Relaxed surfaces of Hf8B4O3 (R-3m)

Miller indices refer to the conventional cell with roughly a = 6.7 Å, c = 16.3 Å. A slab's termination, or an adsorbate's site, needn't be the most stable one. Unless it was free, the lattice is the bulk crystal's, which may come from another functional.

A (01-12) slab (12 B, 24 Hf and 9 O atoms), relaxed in r2SCAN with the first 15 atoms held:
45
Lattice="6.6138 0 0 0 6.6663 0 0 0 26.7975" pbc="T T F"
B 0 0.105 12.203
O 3.307 0.105 12.203
Hf 1.619 1.747 12.21
Hf 4.995 1.747 12.21
B 0 3.438 12.203
Hf 1.619 5.128 12.195
Hf 4.995 5.128 12.195
Hf 0 0.141 14.509
Hf 0 3.389 14.498
Hf 3.307 0.206 14.603
B 1.653 1.797 14.55
B 4.96 1.797 14.55
Hf 3.307 3.454 14.591
O 1.653 5.131 14.55
O 4.96 5.131 14.55
B 3.307 0.099 7.431
O 0 3.338 7.542
B 3.307 3.364 7.474
Hf 1.695 5.025 7.605
Hf 4.919 5.025 7.605
Hf 1.698 1.757 7.675
Hf 4.916 1.757 7.675
O 1.637 1.752 9.816
O 4.977 1.752 9.816
Hf 3.307 6.652 9.834
Hf 0 0.044 9.887
Hf 3.307 3.447 9.857
Hf 0 3.489 9.917
B 1.659 5.082 9.862
B 4.955 5.082 9.862
B 3.307 0.151 16.921
Hf 1.685 1.855 16.876
Hf 4.929 1.855 16.876
B 3.307 3.496 16.898
Hf 1.695 5.14 16.889
Hf 4.919 5.14 16.889
O 0 3.489 16.962
Hf 0 0.146 19.095
Hf 3.307 0.147 19.14
Hf 0 3.559 19.1
O 1.623 1.835 19.229
O 4.99 1.835 19.229
Hf 3.307 3.514 19.151
B 1.628 5.165 19.349
B 4.986 5.165 19.349

A (10-11) slab (16 B, 32 Hf and 12 O atoms), relaxed in r2SCAN with the first 22 atoms held:
60
Lattice="6.6138 0 0 0 11.5766 0 0 0 25.8143" pbc="T T F"
Hf 3.307 1.893 11.525
Hf 0 2.007 11.523
Hf 1.619 4.866 11.532
Hf 4.995 4.866 11.532
Hf 0 7.681 11.525
Hf 3.307 7.795 11.523
Hf 1.688 10.654 11.532
Hf 4.926 10.654 11.532
B 3.307 0.06 12.907
O 1.653 2.954 12.907
O 4.96 2.954 12.907
B 0 5.849 12.907
O 1.653 8.743 12.907
O 4.96 8.743 12.907
Hf 1.688 1.043 14.283
Hf 4.926 1.043 14.283
Hf 3.307 3.902 14.291
Hf 0 4.016 14.289
Hf 1.619 6.831 14.283
Hf 4.995 6.831 14.283
Hf 0 9.69 14.291
Hf 3.307 9.804 14.289
B 3.307 7.54 7.66
O 1.607 10.612 7.898
O 5.007 10.612 7.898
Hf 1.735 8.736 8.797
Hf 4.879 8.736 8.797
Hf 3.307 11.514 8.773
Hf 0 11.557 8.847
Hf 0 5.86 8.884
Hf 1.681 2.92 8.955
Hf 4.933 2.92 8.955
Hf 3.307 5.741 8.979
B 1.639 1.027 10.176
B 4.974 1.027 10.176
O 3.307 3.814 10.244
B 0 3.887 10.155
B 1.651 6.772 10.201
B 4.963 6.772 10.201
B 3.307 9.68 10.213
O 0 9.79 10.197
B 3.307 2.029 15.618
O 0 2.1 15.577
B 0 7.777 15.588
O 3.307 7.752 15.577
B 1.647 10.679 15.632
B 4.967 10.679 15.632
B 1.659 4.91 15.669
B 4.955 4.91 15.669
Hf 3.307 5.87 16.816
Hf 1.616 2.892 16.908
Hf 4.998 2.892 16.908
Hf 1.656 8.738 16.881
Hf 4.958 8.738 16.881
Hf 3.307 0.184 17.034
Hf 0 5.894 16.965
Hf 0 11.477 17.213
O 1.618 1.137 17.933
O 4.996 1.137 17.933
B 0 9.448 18.224

A (10-11) slab (16 B, 32 Hf and 12 O atoms), relaxed in r2SCAN:
60
Lattice="6.6138 0 0 0 11.5766 0 0 0 25.8143" pbc="T T F"
B 3.074 7.737 7.629
O 4.962 4.757 7.886
O 5.039 10.635 7.899
Hf 4.782 8.76 8.746
Hf 3.393 5.842 8.794
Hf 6.555 5.771 8.822
Hf 3.401 11.57 8.841
Hf 6.554 0.025 8.933
Hf 5.001 2.984 8.891
Hf 1.705 2.862 8.983
Hf 1.576 8.707 8.978
B 1.665 1.009 10.182
B 4.991 0.979 10.206
O 3.341 3.812 10.21
B 0.023 3.864 10.196
B 1.651 6.787 10.182
B 4.973 6.764 10.158
B 3.291 9.692 10.217
O 6.605 9.747 10.238
Hf 0.02 1.982 11.546
Hf 1.646 4.865 11.488
Hf 6.599 7.692 11.512
Hf 3.333 7.764 11.485
Hf 3.351 1.892 11.56
Hf 5.012 4.852 11.559
Hf 4.918 10.627 11.578
Hf 1.71 10.654 11.558
B 3.326 0.062 12.927
O 4.984 2.948 12.881
O 1.677 2.961 12.934
B 0.019 5.847 12.888
O 4.954 8.722 12.867
O 1.647 8.763 12.947
Hf 1.611 6.859 14.237
Hf 4.953 1.044 14.326
Hf 1.705 1.057 14.255
Hf 3.326 3.927 14.268
Hf 0.044 4.017 14.254
Hf 5.016 6.831 14.256
Hf 0.026 9.721 14.329
Hf 3.292 9.794 14.303
B 3.33 2.045 15.619
O 0.034 2.097 15.604
B 1.684 4.93 15.609
B 4.972 4.9 15.633
O 3.298 7.739 15.576
B 6.597 7.794 15.597
B 4.957 10.699 15.632
B 1.666 10.722 15.657
Hf 5.012 3.047 16.832
Hf 4.883 8.779 16.836
Hf 1.694 2.924 16.924
Hf 3.247 5.884 16.881
Hf 0.086 0.067 17.021
Hf 3.248 0.138 16.993
Hf 0.094 5.915 16.973
Hf 1.475 8.725 17.069
O 1.655 1.152 17.929
O 1.732 6.85 17.915
B 6.381 9.749 18.186

A (11-23) slab (16 B, 32 Hf and 12 O atoms), relaxed in r2SCAN with the first 23 atoms held:
60
Lattice="6.6663 0 0 3.2808 10.9756 0 0 0 26.9867" pbc="T T F"
Hf 3.277 4.998 11.659
Hf 6.525 5.003 11.669
Hf 4.819 10.474 11.714
Hf 8.2 10.481 11.728
O 1.536 3.526 12.414
B 4.869 3.526 12.414
B 3.176 9.014 12.414
B 6.509 9.014 12.414
Hf 4.819 7.547 13.1
Hf 8.2 7.554 13.113
Hf 3.213 2.049 13.158
Hf 6.46 2.054 13.169
O 1.536 0.537 13.828
B 4.869 0.537 13.828
O 3.176 6.025 13.828
Hf 4.819 4.496 14.544
Hf 3.14 10.001 14.498
Hf 6.558 9.996 14.488
Hf 1.533 4.503 14.557
B 3.176 3.036 15.243
B 6.509 3.036 15.243
O 4.817 8.524 15.243
B 8.15 8.524 15.243
Hf 3.268 2.87 7.641
Hf 6.544 2.887 7.626
B 1.562 1.471 8.096
O 4.916 1.528 8.165
Hf 4.89 5.479 8.88
Hf 8.229 5.451 9.027
Hf 3.236 0.076 9.123
Hf 6.592 0.075 9.075
B 4.846 9.507 9.424
B 3.214 4.011 9.55
B 6.58 4.002 9.57
O 8.199 9.606 9.603
Hf 1.56 2.538 10.306
Hf 4.932 2.54 10.32
Hf 3.193 8.089 10.286
Hf 6.512 8.091 10.315
B 4.872 6.526 10.929
O 6.588 1.016 11.037
O 8.213 6.445 10.979
Hf 6.507 7.024 15.883
Hf 1.554 1.499 15.953
Hf 4.84 1.612 16.006
Hf 3.02 7.013 15.969
O 6.451 10.902 16.539
O 4.797 5.666 16.605
B 8.128 5.506 16.654
Hf 4.783 9.463 17.233
Hf 8.056 9.468 17.269
Hf 3.089 3.854 17.41
Hf 6.536 3.896 17.518
O 4.785 2.783 17.766
B 1.469 2.397 17.977
B 6.4 8.069 18.009
B 3.128 8.106 18.128
Hf 4.828 6.542 18.537
Hf 8.002 6.529 18.649
O 6.353 5.327 19.156

A (31-42) slab (28 B, 56 Hf and 21 O atoms), relaxed in r2SCAN with the first 45 atoms held:
105
Lattice="6.6663 0 0 0.2093 19.9105 0 0 0 28.2264" pbc="T T F"
O 1.745 4.995 12.179
B 5.078 4.995 12.179
Hf 0.206 10.022 12.196
Hf 3.454 10.011 12.192
O 1.85 14.95 12.179
B 5.183 14.95 12.179
Hf 0.246 19.889 12.165
Hf 3.494 19.878 12.161
Hf 1.852 17.183 12.929
Hf 5.233 17.169 12.924
O 3.386 2.231 12.958
Hf 1.747 7.205 12.993
Hf 5.128 7.191 12.988
B 0.157 12.187 12.958
B 3.49 12.187 12.958
B 1.797 9.423 13.738
O 5.131 9.423 13.738
Hf 3.527 14.362 13.725
Hf 6.774 14.351 13.721
B 1.902 19.379 13.738
O 5.235 19.379 13.738
Hf 0.068 4.484 13.752
Hf 3.487 4.495 13.756
Hf 1.743 1.664 14.548
B 0.105 6.66 14.518
B 3.438 6.66 14.518
Hf 1.847 11.642 14.483
Hf 5.133 11.656 14.488
O 0.209 16.615 14.518
Hf 5.028 1.678 14.553
O 1.745 3.896 15.298
B 5.078 3.896 15.298
Hf 0.141 8.835 15.284
Hf 3.389 8.825 15.28
O 1.85 13.852 15.298
B 5.183 13.852 15.298
Hf 0.311 18.879 15.315
Hf 3.558 18.868 15.311
Hf 1.747 6.129 16.048
Hf 5.128 6.115 16.043
B 0.052 1.133 16.078
B 3.386 1.133 16.078
O 3.49 11.088 16.078
Hf 5.233 16.047 16.107
Hf 1.852 16.062 16.112
Hf 5.176 3.276 7.677
O 4.689 1.368 7.926
B 0.727 2.712 8.163
Hf 1.996 4.517 8.308
O 6.779 18.87 8.598
Hf 2.776 1.558 8.671
Hf 6.414 0.875 9.18
B 5.238 16.009 9.178
O 1.796 6.186 9.486
O 1.825 16.111 9.463
B 6.614 3.534 9.565
B 5.064 4.465 9.603
B 3.526 3.563 9.704
Hf 5.238 18.11 9.799
Hf 1.771 18.16 9.805
O 3.437 13.376 10.221
B 1.664 0.634 10.489
Hf 3.54 15.457 10.495
Hf 0.218 15.532 10.591
Hf 0.066 5.703 10.705
Hf 3.393 5.659 10.743
B 1.812 10.567 10.779
O 5.079 0.668 10.857
O 5.122 10.553 11.088
Hf 1.71 2.852 11.216
Hf 5.071 12.624 11.323
Hf 5.027 2.839 11.379
Hf 1.903 12.725 11.397
B 0.196 17.715 11.415
B 3.521 17.744 11.391
O 0.1 7.643 11.652
Hf 3.419 3.321 16.747
Hf 6.699 3.432 16.802
O 5.251 18.275 16.821
B 1.802 8.276 16.916
O 5.131 8.271 16.87
Hf 0.151 13.313 16.882
Hf 3.61 13.298 16.87
B 1.903 18.281 16.923
O 0.104 5.614 17.411
Hf 5.065 0.582 17.535
Hf 1.694 0.596 17.609
Hf 1.843 10.528 17.65
Hf 5.161 10.538 17.652
B 0.231 15.515 17.67
B 3.519 15.513 17.691
Hf 0.135 7.719 18.306
Hf 0.188 17.71 18.301
Hf 3.615 17.692 18.284
Hf 3.501 7.857 18.36
O 1.872 12.763 18.352
B 5.184 12.761 18.517
B 3.496 9.964 19.13
Hf 1.88 14.815 19.072
B 0.167 9.876 19.174
Hf 5.21 14.954 19.17
Hf 0.18 12.022 19.944
Hf 3.504 12.088 19.958
Hf 1.844 9.519 20.612
Hf 5.151 9.539 20.611

A (02-27) slab (24 B, 48 Hf and 18 O atoms), relaxed in r2SCAN with the first 37 atoms held:
90
Lattice="6.6138 0 0 3.3069 17.2642 0 0 0 25.4611" pbc="T T F"
Hf 3.307 2.573 10.709
Hf 4.995 11.251 10.672
Hf 8.233 11.251 10.672
O 1.653 4.198 11.126
O 4.96 4.198 11.126
O 3.307 12.83 11.126
B 6.614 12.83 11.126
Hf 6.614 5.823 11.542
Hf 4.995 14.409 11.58
Hf 8.233 14.409 11.58
Hf 3.307 5.86 11.65
B 1.653 7.406 12.032
B 4.96 7.406 12.032
B 6.614 16.038 12.032
Hf 6.614 8.951 12.415
Hf 1.688 0.402 12.485
Hf 4.926 0.402 12.485
Hf 3.307 8.988 12.522
B 3.307 1.981 12.939
O 6.614 1.981 12.939
O 4.96 10.613 12.939
O 8.267 10.613 12.939
Hf 1.688 3.56 13.393
Hf 4.926 3.56 13.393
Hf 6.614 12.238 13.355
Hf 3.307 12.275 13.463
B 3.307 5.189 13.845
B 4.96 13.821 13.845
B 8.267 13.821 13.845
Hf 6.614 15.366 14.227
Hf 1.688 6.817 14.298
Hf 4.926 6.817 14.298
Hf 3.307 15.403 14.335
B 3.307 8.396 14.752
O 6.614 8.396 14.752
O 4.96 17.028 14.752
O 8.267 17.028 14.752
B 6.614 0.199 7.569
O 3.307 0.392 7.74
O 1.744 8.951 7.826
O 4.87 8.951 7.826
Hf 1.661 1.564 7.99
Hf 4.952 1.564 7.99
Hf 3.307 10.283 7.998
Hf 6.614 10.187 8.095
B 6.614 3.338 8.368
B 4.947 11.933 8.386
B 8.28 11.933 8.386
Hf 6.614 13.43 8.946
Hf 1.636 4.746 9.037
Hf 4.978 4.746 9.037
Hf 3.307 13.365 8.99
O 3.307 6.299 9.318
B 6.614 6.327 9.269
O 4.946 15.005 9.41
O 8.282 15.005 9.41
Hf 3.307 16.614 9.605
Hf 1.61 7.92 9.667
Hf 5.004 7.92 9.667
Hf 6.614 16.698 9.739
B 1.649 0.978 10.221
B 4.965 0.978 10.221
B 6.614 9.619 10.219
Hf 6.614 2.487 10.631
Hf 3.307 1.451 15.187
Hf 6.614 1.478 15.206
Hf 4.9 10.008 15.195
Hf 8.328 10.008 15.195
B 1.636 3.011 15.683
B 4.978 3.011 15.683
B 3.307 11.63 15.714
Hf 3.307 4.595 16.052
Hf 4.956 13.322 16.115
Hf 8.272 13.322 16.115
Hf 6.614 4.574 16.198
O 1.635 6.218 16.527
O 4.978 6.218 16.527
O 6.614 14.972 16.498
B 3.307 14.884 16.673
Hf 6.614 7.838 16.812
Hf 4.941 16.463 16.831
Hf 8.287 16.463 16.831
Hf 3.307 7.764 16.897
B 6.614 0.726 17.511
B 4.983 9.308 17.537
B 8.245 9.308 17.537
Hf 1.576 2.303 17.811
Hf 5.038 2.303 17.811
Hf 6.614 10.834 17.763
Hf 3.307 10.86 17.815

A (10-11) slab (8 B, 16 Hf and 6 O atoms), relaxed in r2SCAN with the first 15 atoms held:
30
Lattice="6.6138 0 0 -3.3069 5.7883 0 0 0 24.4388" pbc="T T F"
B 1.653 1.005 10.204
B 4.96 1.005 10.204
B 0 3.899 10.204
O 3.307 3.899 10.204
Hf 3.307 1.893 11.525
Hf 0 2.007 11.523
Hf -1.619 4.866 11.532
Hf 1.619 4.866 11.532
B 3.307 0.06 12.907
O -1.653 2.954 12.907
O 1.653 2.954 12.907
Hf 1.688 1.043 14.283
Hf 4.926 1.043 14.283
Hf 3.307 3.902 14.291
Hf 0 4.016 14.289
B 0 1.964 7.674
O -1.681 4.792 7.9
O 1.681 4.792 7.9
Hf 0 0.028 8.757
Hf -1.62 2.987 8.845
Hf 1.62 2.987 8.845
Hf 0 5.723 8.759
O 0 2.033 15.558
B 3.307 2.027 15.645
B -1.667 4.895 15.678
B 1.667 4.895 15.678
Hf 0 0.131 16.837
Hf -1.619 2.963 16.855
Hf 1.619 2.963 16.855
Hf 3.307 0.097 16.963

A (01-15) slab (16 B, 32 Hf and 12 O atoms), relaxed in r2SCAN with the first 23 atoms held:
60
Lattice="6.6138 0 0 3.3069 10.9995 0 0 0 26.418" pbc="T T F"
B 1.653 0.529 11.09
B 4.96 0.529 11.09
O 3.307 6.029 11.09
B 6.614 6.029 11.09
Hf 6.614 1.99 11.721
Hf 3.307 2.009 11.834
Hf 4.995 7.511 11.798
Hf 8.233 7.511 11.798
O 1.653 3.543 12.512
O 4.96 3.543 12.512
B 6.614 9.043 12.512
Hf 6.614 5.077 13.191
Hf 4.995 10.575 13.227
Hf 8.233 10.575 13.227
Hf 3.307 5.096 13.303
B 3.307 1.058 13.935
O 6.614 1.058 13.935
B 4.96 6.557 13.935
B 8.267 6.557 13.935
Hf 1.688 2.54 14.643
Hf 4.926 2.54 14.643
Hf 6.614 8.019 14.567
Hf 3.307 8.038 14.679
Hf 6.614 4.098 7.667
Hf 3.307 4.15 7.699
B 4.94 5.602 8.187
B 8.287 5.602 8.187
B 6.614 0.14 8.257
O 3.307 0.164 8.564
Hf 1.704 1.39 8.905
Hf 4.91 1.39 8.905
Hf 3.307 6.933 9.128
Hf 6.614 7.018 9.084
B 6.614 3.031 9.631
O 4.953 8.463 9.733
O 8.275 8.463 9.733
Hf 3.307 10.008 10.181
Hf 1.601 4.518 10.389
Hf 5.013 4.518 10.389
Hf 6.614 10.057 10.378
B 3.307 4.07 15.378
O 4.981 9.544 15.387
O 8.246 9.544 15.387
Hf 3.307 0.149 16.054
Hf 6.614 0.186 16.062
Hf 4.925 5.638 16.17
Hf 8.303 5.638 16.17
B 1.647 1.562 16.808
B 4.967 1.562 16.808
O 6.614 7.242 16.8
B 3.307 7.159 16.851
Hf 4.944 8.637 17.318
Hf 8.283 8.637 17.318
Hf 3.307 3.199 17.454
Hf 6.614 3.082 17.629
O 1.574 4.397 17.853
O 5.039 4.397 17.853
B 3.307 10.032 18.246
Hf 1.58 0.509 18.785
Hf 5.034 0.509 18.785

A (10-14) slab (16 B, 32 Hf and 12 O atoms), relaxed in r2SCAN with the first 23 atoms held:
60
Lattice="6.6138 0 0 0 9.3906 0 0 0 28.3319" pbc="T T F"
Hf 1.619 0.123 12.523
Hf 4.995 0.123 12.523
O 1.653 2.478 12.499
O 4.96 2.478 12.499
Hf 1.688 4.833 12.476
Hf 4.926 4.833 12.476
B 1.653 7.173 12.499
B 4.96 7.173 12.499
Hf 3.307 7.138 14.091
B 0 0.149 14.166
O 3.307 0.149 14.166
Hf 0 2.455 14.177
Hf 3.307 2.55 14.24
B 3.307 4.844 14.166
Hf 0 7.233 14.155
Hf 1.619 0.174 15.809
Hf 4.995 0.174 15.809
B 1.653 2.515 15.832
B 4.96 2.515 15.832
O 1.653 7.21 15.832
O 4.96 7.21 15.832
Hf 1.688 4.855 15.856
Hf 4.926 4.855 15.856
B 3.307 4.45 7.491
Hf 3.307 2.279 7.628
Hf 0 2.582 7.661
Hf 1.729 4.852 9.112
Hf 4.885 4.852 9.112
B 1.637 2.383 9.156
B 4.977 2.383 9.156
Hf 1.596 9.374 9.184
Hf 5.017 9.374 9.184
O 1.624 7.173 9.357
O 4.99 7.173 9.357
B 0 0.108 10.812
Hf 0 2.446 10.765
Hf 3.307 2.49 10.813
B 3.307 4.81 10.808
Hf 3.307 7.128 10.803
O 0 4.859 10.854
Hf 0 7.17 10.878
B 0 0.182 17.536
Hf 0 2.466 17.452
Hf 3.307 2.564 17.515
O 0 4.838 17.545
B 3.307 4.881 17.54
Hf 3.307 7.181 17.515
Hf 0 7.282 17.552
O 1.648 2.623 18.983
O 4.966 2.623 18.983
Hf 1.618 4.812 19.08
Hf 4.996 4.812 19.08
B 1.677 7.193 19.195
B 4.937 7.193 19.195
Hf 1.574 0.348 19.324
Hf 5.04 0.348 19.324
O 3.307 0.131 20.46
Hf 0 7.029 20.743
Hf 3.307 7.526 20.667
B 0 9.221 20.845

A (0001) slab (8 B, 16 Hf and 6 O atoms), relaxed in r2SCAN with the first 15 atoms held:
30
Lattice="6.6138 0 0 -3.3069 5.7277 0 0 0 24.5778" pbc="T T F"
B 0 1.909 10.232
B -1.653 4.773 10.232
B 1.653 4.773 10.232
Hf 0 0 11.507
Hf -1.619 2.884 11.613
Hf 1.619 2.884 11.613
Hf 0 5.688 11.613
O 1.653 0.955 12.964
O 4.96 0.955 12.964
B 0 3.818 12.964
O 3.307 3.818 12.964
Hf 0 1.949 14.315
Hf -1.619 4.753 14.315
Hf 1.619 4.753 14.315
Hf 3.307 1.909 14.422
B 0 0 7.706
O 3.307 0.029 7.867
O 1.679 2.849 7.867
O 4.935 2.849 7.867
Hf 1.689 0.975 8.705
Hf 4.925 0.975 8.705
Hf 0 3.818 8.749
Hf 3.307 3.778 8.705
B 3.307 0.008 15.731
B 1.661 2.86 15.731
B 4.953 2.86 15.731
Hf 1.668 0.963 17.016
Hf 4.946 0.963 17.016
Hf 0 3.818 16.997
Hf 3.307 3.801 17.016
